Relaxed point defects in Sm2CuLiO2Se2 (P-4m2)

Each is one defect in a periodic cell, named by the atoms that it adds and removes. Nearby atoms may have rearranged, and its site needn't be the most stable one. Unless it was free, the lattice is the bulk crystal's, which may come from another functional.

One interstitial Se atom (Cu8Li8O16Se17Sm16, charge -1, atomic moments summing to 0.6 μB), relaxed in r2SCAN:
65
Lattice="-7.9263 -7.9263 0 7.9263 -7.9263 0 0 -7.9263 8.7786" pbc="T T T"
O 1.956 -9.877 0.013
Sm -4.005 -9.882 1.024
Sm -0.033 -1.956 1.045
Sm -0.029 -13.814 1.085
Sm -3.994 -5.888 1.081
Sm -0.025 -5.938 1.089
Sm 3.93 -5.937 1.086
Sm -0.031 -9.875 1.164
Sm 3.942 -9.876 1.154
Se -1.967 -15.811 2.805
Se 1.956 -15.069 2.802
Se -2.055 -11.863 2.808
Se 5.958 -11.867 2.805
Se -2.053 -7.889 2.807
Se 1.955 -4.619 2.777
Se 1.952 -11.75 2.895
Se 1.952 -7.989 2.89
Se -5.975 -9.824 3.161
Li 0.103 -15.852 4.328
Li 3.803 -15.858 4.326
Li -3.941 -15.826 4.342
Cu -2.018 -13.831 4.311
Li -7.819 -11.82 4.327
Li -4.129 -11.813 4.327
Li -0.083 -11.843 4.341
Li 3.988 -11.847 4.343
Cu -2.006 -9.873 4.268
Cu 5.901 -9.875 4.251
Li -0.08 -7.904 4.341
Cu -2.012 -5.919 4.311
Cu 1.946 -9.868 4.467
Cu -5.979 -14.042 4.634
Cu 1.947 -13.609 4.677
Cu 1.946 -17.81 5.401
Se -3.925 -13.848 5.897
Se -0.111 -13.82 5.901
Se 4.011 -13.825 5.901
Se -0.079 -9.874 5.874
Se 3.981 -9.873 5.872
Se -0.101 -5.926 5.895
Se -0.273 -17.801 5.996
Se -3.763 -9.873 6.006
Sm -5.974 -15.806 7.522
Sm 1.952 -11.877 7.522
Sm -2.007 -19.777 7.583
Sm 1.956 -19.768 7.611
Sm -2.008 -15.829 7.586
Sm 1.957 -15.84 7.614
Sm 5.927 -15.818 7.579
Sm -2.001 -11.862 7.575
O 1.944 -9.879 8.65
O 5.914 -17.804 8.742
O -4.015 -15.812 8.715
O 1.951 -13.855 8.658
O -5.976 -13.827 8.657
O -2.007 -13.847 8.724
O 5.918 -13.832 8.723
O -0.014 -11.869 8.713
O 3.915 -11.87 8.71
O -0.011 -7.887 8.719
O -0.027 -19.762 8.751
O 3.936 -19.764 8.752
O -1.996 -17.802 8.774
O -0.027 -15.843 8.752
O 3.936 -15.841 8.754

One interstitial Li atom (Cu8Li9O16Se16Sm16, charge +1), relaxed in r2SCAN:
65
Lattice="-7.9263 -7.9263 0 7.9263 -7.9263 0 0 -7.9263 8.7786" pbc="T T T"
O -5.948 -9.818 0.017
O -7.828 -7.923 0.036
O -4.058 -7.924 0.007
O -5.948 -6.035 0.028
Li -5.986 -7.912 0.839
Sm 0.009 -9.897 1.145
Sm 3.956 -9.903 1.144
Sm 0.011 -5.952 1.145
Sm 3.954 -5.948 1.143
Sm -0.046 -13.814 1.177
Sm -3.929 -9.945 1.168
Sm -3.924 -5.903 1.17
Sm -0.04 -2.031 1.176
Se -1.971 -15.848 2.839
Se -1.99 -7.922 2.841
Se 1.981 -7.923 2.841
Se -5.946 -11.882 2.861
Se -1.984 -11.884 2.858
Se 1.979 -11.894 2.861
Se 5.944 -11.886 2.858
Se 1.989 -15.855 3.085
Li -0.024 -7.923 4.333
Li 3.986 -7.923 4.33
Li -0.059 -15.851 4.443
Cu -1.977 -13.871 4.364
Li -3.961 -11.886 4.378
Li -0.003 -11.887 4.381
Li 3.966 -11.889 4.377
Cu -1.993 -9.902 4.366
Cu 1.976 -9.9 4.355
Cu 5.95 -9.9 4.362
Li -3.895 -7.925 4.449
Cu -1.992 -5.943 4.366
Cu 1.976 -5.948 4.358
Li -0.003 -3.961 4.382
Cu 1.98 -17.908 4.501
Cu 1.98 -13.799 4.497
Se -0.039 -17.85 5.924
Se -3.973 -13.88 5.882
Se -0.038 -13.85 5.922
Se 3.998 -13.846 5.924
Se -3.929 -9.929 5.927
Se 0.005 -9.89 5.883
Se 3.953 -9.893 5.879
Se 0.005 -5.956 5.886
Sm -5.926 -15.855 7.252
Sm 1.983 -19.851 7.629
Sm -1.98 -19.811 7.592
Sm -2.006 -15.85 7.629
Sm 1.989 -15.853 7.596
Sm 5.991 -15.85 7.641
Sm -1.977 -11.891 7.593
Sm 1.983 -11.857 7.624
O -1.975 -21.79 8.771
O -0.002 -19.816 8.765
O -1.988 -17.831 8.77
O 1.984 -17.842 8.756
O -0.003 -15.851 8.758
O 3.972 -15.852 8.761
O -1.986 -13.87 8.77
O 1.984 -13.863 8.754
O -3.964 -11.896 8.765
O 0.001 -11.885 8.765
O 3.96 -11.879 8.764
O -1.972 -9.911 8.772

One interstitial Sm atom (Cu8Li8O16Se16Sm17, charge +3), loosely relaxed in r2SCAN:
65
Lattice="-7.9263 -7.9263 0 7.9263 -7.9263 0 0 -7.9263 8.7786" pbc="T T T"
O 0.002 -15.85 0.036
O -4.087 -7.924 0.023
O 4.09 -7.924 0.04
Sm 0.003 -13.745 1.025
Sm 0.004 -9.843 1.039
Sm 0.003 -6.005 1.036
Sm 0.005 -2.103 1.02
Sm -3.973 -9.963 1.137
Sm 3.982 -9.971 1.143
Sm -3.974 -5.884 1.136
Sm 3.981 -5.877 1.144
Se 2.257 -15.851 2.744
Se -2.258 -15.851 2.752
Se -5.942 -11.896 2.789
Se -1.984 -11.88 2.791
Se 1.984 -11.886 2.793
Se 5.942 -11.898 2.789
Se -1.946 -7.926 2.762
Se 1.942 -7.926 2.767
Sm -0.002 -15.851 4.115
Li 0 -11.773 4.244
Li 0 -4.078 4.24
Cu -2.162 -13.774 4.31
Cu 2.148 -13.771 4.316
Li -3.963 -11.885 4.331
Li 3.965 -11.889 4.332
Cu -5.78 -10.006 4.312
Cu 5.769 -10.002 4.311
Cu -1.954 -9.885 4.307
Cu 1.947 -9.885 4.313
Li -0.002 -7.923 4.319
Cu -1.954 -5.965 4.307
Cu 1.947 -5.965 4.313
Li -3.808 -7.924 4.386
Li 3.807 -7.924 4.39
Se -0.006 -17.97 5.782
Se -0.01 -13.737 5.783
Se -4.008 -13.864 5.859
Se 4.001 -13.869 5.858
Se -3.926 -9.9 5.857
Se -0.006 -9.895 5.853
Se 3.919 -9.904 5.859
Se -0.005 -5.945 5.853
Li 0.013 -15.854 6.827
Sm -2.005 -19.812 7.538
Sm 2.015 -19.81 7.538
Sm -2.005 -11.888 7.536
Sm 2.016 -11.891 7.537
Sm -2.31 -15.851 7.65
Sm -6.025 -15.85 7.576
Sm 6.037 -15.849 7.58
Sm 2.33 -15.851 7.654
O 0.003 -15.852 8.551
O 0.003 -19.744 8.657
O -2.027 -17.818 8.709
O 2.036 -17.818 8.713
O -2.028 -13.883 8.708
O 2.036 -13.883 8.712
O -5.953 -13.837 8.709
O 5.959 -13.836 8.71
O 0.003 -11.958 8.654
O -3.961 -11.888 8.709
O 3.965 -11.886 8.71
O -1.967 -9.937 8.709
O 1.975 -9.937 8.707

One interstitial Sm atom (Cu8Li8O16Se16Sm17, charge +2, atomic moments summing to 0.5 μB), loosely relaxed in r2SCAN:
65
Lattice="-7.9263 -7.9263 0 7.9263 -7.9263 0 0 -7.9263 8.7786" pbc="T T T"
O 0.001 -15.851 0.001
O -4.089 -7.924 0.002
O 4.105 -7.924 0.028
Sm 0.005 -13.779 1.041
Sm 0.003 -9.843 1.023
Sm 0.002 -6.007 1.02
Sm 0.003 -2.072 1.041
Sm -3.982 -9.951 1.13
Sm 3.994 -9.957 1.141
Sm -3.982 -5.897 1.129
Sm 3.995 -5.891 1.139
Se 2.196 -15.849 2.711
Se -2.183 -15.852 2.75
Se -5.941 -11.901 2.783
Se -1.99 -11.875 2.779
Se 1.985 -11.878 2.784
Se 5.936 -11.903 2.778
Se -1.958 -7.924 2.757
Se 1.945 -7.925 2.762
Sm 0.047 -15.852 4.213
Li -0.006 -11.751 4.23
Li -0.006 -4.098 4.229
Li -3.958 -11.89 4.326
Li 3.968 -11.882 4.325
Cu -1.965 -9.877 4.301
Cu 1.953 -9.878 4.306
Li -0.005 -7.924 4.305
Cu -1.966 -5.971 4.302
Cu 1.954 -5.971 4.308
Cu -2.117 -13.751 4.359
Cu 2.107 -13.71 4.387
Cu -5.819 -10.067 4.391
Cu 5.808 -10.026 4.362
Li -3.893 -7.923 4.374
Li 3.873 -7.923 4.367
Se -0.032 -18.081 5.823
Se -0.031 -13.623 5.819
Se -0.007 -9.881 5.843
Se -0.007 -5.963 5.843
Se -4.016 -13.861 5.854
Se 4.012 -13.857 5.858
Se -3.914 -9.91 5.859
Se 3.909 -9.906 5.854
Li 0.023 -15.852 6.742
Sm -1.999 -19.815 7.545
Sm 2.01 -19.809 7.546
Sm -2 -11.887 7.543
Sm 2.01 -11.891 7.544
Sm -6.019 -15.851 7.558
Sm -2.288 -15.851 7.628
Sm 2.31 -15.85 7.638
Sm 6.031 -15.851 7.565
O 0.004 -15.851 8.499
O 0.002 -19.758 8.682
O -2.028 -17.816 8.708
O 2.038 -17.818 8.719
O -2.029 -13.885 8.707
O 2.039 -13.882 8.718
O -5.959 -13.844 8.702
O 5.967 -13.842 8.706
O -3.963 -11.888 8.715
O 0.002 -11.945 8.679
O 3.964 -11.885 8.715
O -1.96 -9.933 8.705
O 1.967 -9.932 8.703

One interstitial Cu atom (Cu9Li8O16Se16Sm16, charge +1), relaxed in r2SCAN:
65
Lattice="-7.9263 -7.9263 0 7.9263 -7.9263 0 0 -7.9263 8.7786" pbc="T T T"
Sm -0.045 -13.871 1.035
Sm -3.907 -5.945 1.035
Sm -3.946 -9.906 1.13
Sm -0.019 -9.91 1.131
Sm 3.981 -9.91 1.13
Sm 0.003 -5.946 1.14
Sm 3.956 -5.946 1.144
Sm -0.019 -1.98 1.131
Se 1.979 -16.065 2.818
Se -1.981 -15.877 2.801
Se -5.949 -11.874 2.845
Se -1.981 -11.867 2.802
Se 5.94 -11.866 2.799
Se 1.979 -11.68 2.82
Se -1.988 -7.951 2.797
Se 1.977 -7.948 2.848
Cu 2 -13.872 3.214
Cu -2.072 -13.871 4.207
Cu -1.908 -5.945 4.196
Li -3.958 -11.877 4.348
Li -3.942 -7.947 4.35
Li 3.969 -7.939 4.349
Li -0.013 -3.952 4.35
Li -0.022 -15.871 4.35
Li -0.023 -11.871 4.351
Li 3.985 -11.87 4.35
Cu -1.988 -9.91 4.351
Cu 5.939 -9.906 4.351
Li -0.014 -7.937 4.35
Cu 1.973 -5.946 4.361
Cu 1.974 -17.911 4.508
Cu 1.974 -9.835 4.512
Cu 1.977 -13.872 5.503
Se -3.952 -13.868 5.846
Se -0.025 -5.942 5.848
Se -0.033 -17.829 5.891
Se -0.222 -13.87 5.877
Se 4.178 -13.871 5.876
Se -3.943 -9.902 5.89
Se -0.034 -9.91 5.892
Se 3.984 -9.912 5.892
Sm -1.98 -19.801 7.575
Sm 1.986 -19.82 7.557
Sm -1.977 -15.875 7.569
Sm 5.946 -15.868 7.574
Sm -5.94 -15.848 7.557
Sm -1.976 -11.87 7.569
Sm 1.984 -15.906 7.666
Sm 1.984 -11.839 7.665
O -0.003 -19.813 8.717
O -1.981 -17.836 8.74
O -3.959 -15.857 8.716
O -5.941 -13.871 8.716
O -1.955 -13.872 8.707
O 5.916 -13.872 8.724
O -3.958 -11.885 8.717
O -1.981 -9.907 8.739
O -0.003 -7.928 8.717
O 1.982 -17.864 8.764
O -5.945 -17.806 8.763
O -0.005 -15.86 8.756
O 3.965 -15.858 8.759
O 1.98 -13.872 8.76
O -0.004 -11.884 8.757
O 3.964 -11.885 8.76

O in place of one Li atom (Cu8Li7O17Se16Sm16, charge -1), loosely relaxed in r2SCAN:
64
Lattice="-7.9263 -7.9263 0 7.9263 -7.9263 0 0 -7.9263 8.7786" pbc="T T T"
O -3.897 -11.918 0.021
O 0.004 -11.927 0.007
O -1.964 -5.98 0.056
O 2.055 -5.983 0.077
Sm 4.023 -9.954 1.125
Sm -3.916 -9.893 1.121
Sm 0.013 -9.912 1.113
Sm -3.963 -5.991 1.123
Sm 0.014 -2.009 1.139
Sm 0.004 -13.935 1.152
Sm 0.037 -5.975 1.174
Sm 4.037 -5.991 1.187
Se 2.036 -15.965 2.745
Se -5.968 -11.89 2.846
Se 2.024 -11.837 2.783
Se -1.973 -7.989 2.849
Se 1.953 -7.985 2.845
Se -1.965 -15.885 2.865
Se -1.949 -11.924 2.899
Se 5.951 -11.892 2.856
Cu 2.156 -13.931 3.95
Cu -2.242 -13.938 4.274
Li -3.981 -8.006 4.342
Cu -2.007 -5.975 4.303
Cu 1.872 -5.971 4.281
Li -0.012 -19.797 4.407
Cu -1.916 -17.802 4.41
Cu 1.915 -17.81 4.395
Li -4.013 -11.896 4.372
Li 0.089 -11.949 4.367
Li 3.975 -11.865 4.363
Cu -1.977 -9.947 4.416
Cu 1.984 -9.925 4.41
Li -0.014 -7.989 4.388
Li 3.938 -7.979 4.351
Se 0.664 -13.894 5.841
Se 3.89 -13.897 5.82
Se 0.015 -17.843 5.928
Se -4.176 -13.898 5.863
Se 0.013 -9.979 5.9
Se -3.968 -9.932 5.894
Se 3.97 -9.932 5.899
Se -0.091 -5.984 5.874
O -1.201 -13.868 6.094
Sm -1.937 -15.796 7.526
Sm -1.939 -19.822 7.605
Sm 1.98 -19.841 7.604
Sm -5.932 -15.885 7.589
Sm 2.04 -15.895 7.639
Sm 5.968 -15.909 7.596
Sm -1.958 -12.004 7.581
Sm 2.052 -11.927 7.673
O -1.946 -17.837 8.738
O -3.933 -15.866 8.693
O 0.025 -15.839 8.725
O 5.971 -13.909 8.739
O 0.025 -11.953 8.748
O -3.949 -11.937 8.731
O -1.945 -9.96 8.741
O 0.004 -7.965 8.741
O 2.008 -17.875 8.776
O 4.015 -15.887 8.77
O -5.957 -13.907 8.756
O 2.008 -9.925 8.766

O in place of one Li atom (Cu8Li7O17Se16Sm16, charge -3), loosely relaxed in r2SCAN:
64
Lattice="-7.9263 -7.9263 0 7.9263 -7.9263 0 0 -7.9263 8.7786" pbc="T T T"
O 1.971 -13.872 0.045
O -5.97 -9.876 0.037
O 2.009 -9.883 0.043
O 0.024 -7.902 0.003
O 1.99 -5.936 0.002
O -0.025 -3.923 0.043
O 3.977 -11.86 0.073
O -1.98 -5.883 0.062
Sm -0.048 -13.861 1.133
Sm -3.942 -9.89 1.115
Sm -0.012 -9.897 1.125
Sm 3.997 -5.913 1.094
Sm 3.979 -9.844 1.168
Sm -3.976 -5.957 1.168
Sm 0.025 -5.933 1.153
Sm -0.024 -1.905 1.162
Se -1.997 -15.702 2.472
Se 2.013 -15.913 2.809
Se -5.914 -11.927 2.815
Se 1.923 -11.912 2.828
Se -2.014 -11.784 2.772
Se -1.972 -7.853 2.839
Se 2.03 -7.927 2.876
Se 5.942 -11.738 2.98
Cu 1.671 -13.99 4.213
Cu -0.817 -14.942 4.341
Cu -5.899 -9.922 4.299
Cu -2.004 -9.872 4.335
Cu 1.903 -9.93 4.312
Li 3.938 -15.844 4.355
Cu 5.915 -13.818 4.393
Li -7.834 -11.902 4.394
Li -3.905 -11.933 4.376
Li -0.114 -11.946 4.356
Li 3.864 -11.879 4.395
Li 0.014 -7.921 4.351
Cu 2.017 -5.966 4.367
Cu -1.802 -17.924 4.645
Li -3.579 -15.806 4.562
O -1.996 -16.125 5.41
Se 3.922 -13.887 5.845
Se -3.925 -9.886 5.879
Se -0.073 -9.886 5.866
Se -0.02 -5.972 5.865
Se 0.296 -18.001 5.994
Se -4.107 -13.738 6.018
Se 3.67 -10.04 5.981
Se 0.118 -13.715 6.076
Sm -1.966 -19.762 7.54
Sm -1.969 -15.805 7.544
Sm 1.966 -15.851 7.589
Sm -5.929 -15.832 7.595
Sm 5.938 -15.841 7.555
Sm -1.995 -11.878 7.641
Sm 1.968 -11.846 7.64
Sm 2.001 -19.812 7.655
O 5.939 -13.816 8.628
O -1.973 -17.808 8.708
O 3.953 -15.83 8.703
O 3.976 -11.863 8.733
O -1.992 -9.889 8.737
O -0.003 -7.904 8.686
O -0.019 -19.799 8.765
O -3.973 -15.828 8.762

O in place of one Li atom (Cu8Li7O17Se16Sm16, charge -2, atomic moments summing to 0.9 μB), relaxed in r2SCAN:
64
Lattice="-7.9263 -7.9263 0 7.9263 -7.9263 0 0 -7.9263 8.7786" pbc="T T T"
O 1.966 -13.864 0.034
O -5.956 -9.875 0.008
O 1.996 -9.879 0.027
O -3.98 -7.898 0.006
O 0.016 -7.896 0.006
O -0.018 -3.926 0.022
O 3.97 -11.855 0.063
O -1.985 -5.881 0.065
Sm -0.054 -13.858 1.12
Sm -3.946 -9.895 1.135
Sm -0.017 -9.896 1.138
Sm 3.998 -5.915 1.104
Sm -0.021 -1.91 1.143
Sm 3.973 -9.847 1.162
Sm -3.984 -5.938 1.181
Sm 0.022 -5.922 1.164
Se -1.979 -15.725 2.474
Se 1.94 -15.88 2.845
Se -5.91 -11.918 2.808
Se 1.916 -11.921 2.828
Se -2.002 -11.793 2.769
Se -1.983 -7.861 2.842
Se 2.031 -7.917 2.869
Se 5.942 -11.728 2.99
Cu -0.7 -15.107 4.344
Cu 1.76 -13.966 4.306
Cu -5.897 -9.927 4.299
Cu -1.991 -9.882 4.341
Cu 1.908 -9.925 4.293
Li -3.993 -7.924 4.345
Li 0.014 -7.917 4.349
Cu -5.91 -13.885 4.371
Cu 5.908 -13.819 4.39
Li -7.837 -11.91 4.377
Li -3.895 -11.94 4.369
Li -0.11 -11.932 4.356
Li 3.859 -11.906 4.367
Li -3.575 -15.722 4.523
Cu -1.947 -17.963 4.859
O -1.972 -16.094 5.386
Se 3.896 -13.885 5.838
Se 3.733 -10.015 5.918
Se -3.933 -9.887 5.869
Se -0.035 -9.895 5.863
Se -0.022 -5.968 5.862
Se 0.264 -18.002 5.965
Se -4.101 -13.742 6.017
Se 0.082 -13.74 6.056
Sm -1.962 -19.771 7.548
Sm 5.941 -15.837 7.546
Sm 2 -19.809 7.634
Sm -5.921 -15.813 7.585
Sm -1.98 -15.791 7.593
Sm 1.965 -15.841 7.587
Sm -2.003 -11.876 7.629
Sm 1.977 -11.854 7.624
O 5.936 -13.822 8.629
O -1.982 -17.805 8.718
O 3.954 -15.831 8.701
O 3.973 -11.859 8.729
O -1.99 -9.887 8.724
O 0.006 -7.903 8.679
O -0.016 -19.798 8.76
O 1.987 -13.852 8.775

O in place of one Sm atom (Cu8Li8O17Se16Sm15, charge -3), loosely relaxed in r2SCAN:
64
Lattice="-7.9263 -7.9263 0 7.9263 -7.9263 0 0 -7.9263 8.7786" pbc="T T T"
O 0.003 -7.919 0.031
O 1.985 -5.944 0.026
O 0.004 -3.967 0.032
O -1.979 -5.944 0.056
Sm -0.001 -9.986 1.112
Sm -3.961 -9.908 1.143
Sm 3.966 -9.907 1.144
Sm -4.048 -5.944 1.104
Sm 4.053 -5.944 1.106
Sm 0 -1.899 1.111
Sm 0.009 -5.944 1.209
Se -2.058 -15.974 2.737
Se -2.058 -11.769 2.737
Se 2.052 -15.96 2.756
Se 2.05 -11.783 2.754
Se -5.949 -11.893 2.872
Se 5.958 -11.904 2.877
Se -1.972 -7.915 2.878
Se 1.977 -7.918 2.872
Cu -2.177 -13.87 3.908
Cu 2.249 -13.87 3.911
Li -0.005 -15.691 4.119
Li -0.006 -12.044 4.121
Li -3.942 -11.849 4.344
Li 3.956 -11.84 4.348
Li -3.97 -7.976 4.35
Li 3.984 -7.965 4.344
Li 0.007 -19.766 4.381
Cu -5.89 -13.869 4.397
Cu 5.905 -13.871 4.417
Cu -5.925 -9.889 4.374
Cu -2.006 -9.921 4.363
Cu 2.001 -9.925 4.372
Cu 5.92 -9.895 4.364
Li 0.006 -7.971 4.382
O -0.097 -13.868 4.499
Se -0.007 -17.7 5.807
Se -3.787 -13.87 5.785
Se 3.81 -13.871 5.789
Se -0.007 -10.038 5.807
Se 0.013 -5.938 5.841
Se -3.966 -9.914 5.907
Se 3.96 -9.903 5.906
Se 0.021 -13.869 6.323
Sm -1.938 -19.84 7.596
Sm 1.945 -19.844 7.602
Sm 1.998 -15.866 7.634
Sm -5.98 -15.822 7.599
Sm -1.981 -15.848 7.638
Sm 5.988 -15.826 7.595
Sm -1.981 -11.892 7.639
Sm 1.997 -11.875 7.633
O 5.781 -13.87 8.547
O 0.001 -19.656 8.582
O -5.783 -13.87 8.556
O 0.001 -8.083 8.579
O 3.953 -15.87 8.75
O 3.953 -11.87 8.748
O -1.997 -17.812 8.753
O 2 -17.819 8.762
O -3.948 -15.868 8.752
O -3.948 -11.871 8.752
O -1.997 -9.929 8.753
O 2 -9.921 8.761

O in place of one Sm atom (Cu8Li8O17Se16Sm15, charge -5), loosely relaxed in r2SCAN:
64
Lattice="-7.9263 -7.9263 0 7.9263 -7.9263 0 0 -7.9263 8.7786" pbc="T T T"
O 0.004 -7.967 0.132
O -2.032 -5.945 0.145
O 0.004 -3.919 0.133
O 2.065 -5.943 0.169
Sm 0.004 -10.022 1.123
Sm -3.959 -9.893 1.105
Sm 3.98 -9.912 1.108
Sm -4.105 -5.945 1.116
Sm 4.139 -5.944 1.13
Sm 0.004 -1.857 1.126
Sm 0.012 -5.944 1.187
Se -2.118 -16.071 2.739
Se 2.113 -16.053 2.736
Se -2.116 -11.67 2.739
Se 2.112 -11.691 2.732
Se -5.948 -11.918 2.906
Se 5.951 -11.938 2.912
Se -1.976 -7.882 2.912
Se 1.98 -7.902 2.904
O -0.04 -13.864 3.62
Cu 1.914 -13.87 3.893
Cu -1.951 -13.869 4.028
Li -0.011 -15.566 4.152
Li -0.01 -12.167 4.151
Li 3.919 -11.855 4.348
Li 0.004 -19.779 4.387
Cu -5.875 -13.872 4.433
Li -3.924 -11.841 4.351
Cu -5.931 -9.919 4.398
Cu -2.011 -9.875 4.397
Cu 1.995 -9.896 4.397
Cu 5.916 -9.939 4.396
Li -4.007 -7.96 4.352
Li 0.004 -7.96 4.385
Li 4.003 -7.975 4.353
Cu 5.864 -13.872 4.492
Se -3.745 -13.868 5.75
Se 3.728 -13.867 5.748
Se -0.003 -17.723 5.822
Se -0.005 -10.014 5.821
Se -3.971 -9.906 5.929
Se 3.955 -9.914 5.927
Se 0.012 -5.942 5.852
Se 0.009 -13.872 6.476
Sm -1.934 -19.829 7.577
Sm 1.95 -19.825 7.589
Sm -5.974 -15.84 7.594
Sm 5.988 -15.838 7.585
Sm -1.935 -15.807 7.661
Sm 1.963 -15.803 7.674
Sm -1.936 -11.938 7.66
Sm 1.964 -11.937 7.674
O -5.791 -13.869 8.513
O 5.806 -13.869 8.507
O 0.004 -19.671 8.574
O 0.003 -8.068 8.567
O -1.983 -17.81 8.727
O 2.001 -17.81 8.738
O -3.946 -15.853 8.727
O 3.968 -15.857 8.741
O -3.947 -11.884 8.727
O 3.971 -11.881 8.742
O -1.98 -9.935 8.724
O 1.995 -9.932 8.736

O in place of one Sm atom (Cu8Li8O17Se16Sm15, charge -4, atomic moments summing to 0.8 μB), relaxed in r2SCAN:
64
Lattice="-7.9263 -7.9263 0 7.9263 -7.9263 0 0 -7.9263 8.7786" pbc="T T T"
O 0.003 -7.946 0.088
O -2.015 -5.944 0.112
O 2.027 -5.944 0.109
O 0.003 -3.941 0.089
Sm 0.001 -10.004 1.118
Sm -3.959 -9.907 1.12
Sm 3.968 -9.905 1.121
Sm -4.081 -5.943 1.122
Sm 4.093 -5.941 1.121
Sm 0.002 -1.881 1.117
Sm 0.005 -5.943 1.197
Se -2.072 -16.022 2.739
Se 2.074 -16.02 2.735
Se -2.076 -11.723 2.738
Se 2.077 -11.724 2.734
Se -5.943 -11.905 2.891
Se 5.948 -11.917 2.897
Se -1.979 -7.905 2.895
Se 1.982 -7.911 2.887
Cu -2.027 -13.871 3.879
Cu 2.024 -13.871 3.864
O 0 -13.869 4.094
Li 0.002 -15.69 4.178
Li 0.002 -12.049 4.177
Li -3.925 -11.854 4.348
Li 3.925 -11.856 4.347
Li -4.002 -7.96 4.348
Li 4.002 -7.962 4.348
Li 0.006 -19.777 4.379
Cu -5.877 -13.871 4.429
Cu -5.927 -9.912 4.388
Cu -2.006 -9.895 4.386
Cu 1.999 -9.902 4.385
Cu 5.921 -9.921 4.387
Li 0.005 -7.959 4.378
Cu 5.873 -13.872 4.464
Se -0.002 -17.725 5.823
Se -3.769 -13.87 5.767
Se 3.757 -13.87 5.766
Se -0.003 -10.009 5.821
Se 0.008 -5.938 5.845
Se -3.966 -9.91 5.913
Se 3.959 -9.907 5.913
Se 0.008 -13.869 6.407
Sm -1.938 -19.834 7.583
Sm 1.949 -19.837 7.589
Sm -5.976 -15.828 7.586
Sm 1.973 -15.824 7.649
Sm 5.986 -15.831 7.582
Sm -1.957 -15.819 7.65
Sm -1.957 -11.921 7.652
Sm 1.972 -11.916 7.65
O -5.793 -13.87 8.543
O 5.799 -13.87 8.531
O 0.002 -19.664 8.575
O 0.002 -8.076 8.57
O -1.991 -17.809 8.737
O 1.999 -17.812 8.741
O -3.951 -15.861 8.74
O 3.959 -15.86 8.741
O -3.951 -11.877 8.741
O 3.959 -11.878 8.739
O -1.992 -9.93 8.739
O 1.999 -9.927 8.74

O in place of one Cu atom (Cu7Li8O17Se16Sm16, charge -1), loosely relaxed in r2SCAN:
64
Lattice="-7.9263 -7.9263 0 7.9263 -7.9263 0 0 -7.9263 8.7786" pbc="T T T"
O 5.937 -9.915 0.007
O -7.896 -7.93 0.015
O -2.034 -5.939 0.017
O -1.935 -13.865 0.081
O 1.96 -5.937 0.087
Sm -3.994 -9.906 1.12
Sm 0.034 -9.877 1.109
Sm 3.911 -9.894 1.112
Sm -4.021 -5.931 1.125
Sm 0.049 -13.855 1.18
Sm -0.038 -5.933 1.167
Sm 3.976 -5.937 1.192
Sm 0.023 -1.996 1.171
Se 1.938 -11.823 2.744
Se 2.003 -15.869 2.822
Se -2.01 -11.878 2.846
Se 5.899 -11.815 2.787
Se -1.968 -8.025 2.775
Se 1.958 -7.939 2.844
Se -2.012 -15.874 2.854
Se -5.972 -11.872 2.858
Cu -1.845 -5.943 3.961
Cu -2.067 -13.876 4.325
Li 7.872 -11.84 4.347
Li -3.948 -7.9 4.324
Cu 1.926 -5.946 4.318
Cu 1.955 -17.793 4.385
Li 0.036 -15.755 4.368
Li 0.036 -11.981 4.365
Li -3.992 -11.867 4.375
Cu -2.001 -9.943 4.4
Cu 1.949 -9.934 4.354
Cu 5.887 -9.922 4.396
Li -0.025 -7.985 4.358
Li 3.928 -7.974 4.383
Li 3.494 -12.229 4.578
Se -0.096 -5.958 5.818
Se -0.036 -17.809 5.869
Se -4.068 -13.877 5.864
Se -0.23 -13.862 5.948
Se 4.623 -13.922 5.894
Se 3.909 -10.001 5.871
Se -3.98 -9.865 5.879
Se -0.02 -9.927 5.889
O 2.794 -13.693 6.095
Sm 1.966 -15.709 7.537
Sm -1.949 -19.809 7.642
Sm 1.977 -19.782 7.555
Sm -5.949 -15.877 7.582
Sm -1.986 -15.821 7.584
Sm 1.954 -11.963 7.593
Sm -1.985 -11.901 7.6
Sm 5.989 -15.864 7.676
O 1.976 -17.776 8.672
O -3.988 -15.851 8.732
O -0.007 -15.815 8.733
O 3.951 -15.796 8.729
O -5.962 -13.863 8.7
O -3.998 -11.876 8.723
O 3.962 -11.925 8.743
O 1.974 -9.928 8.735
O 0.026 -19.803 8.752
O -1.986 -17.815 8.753
O -0.025 -11.896 8.77
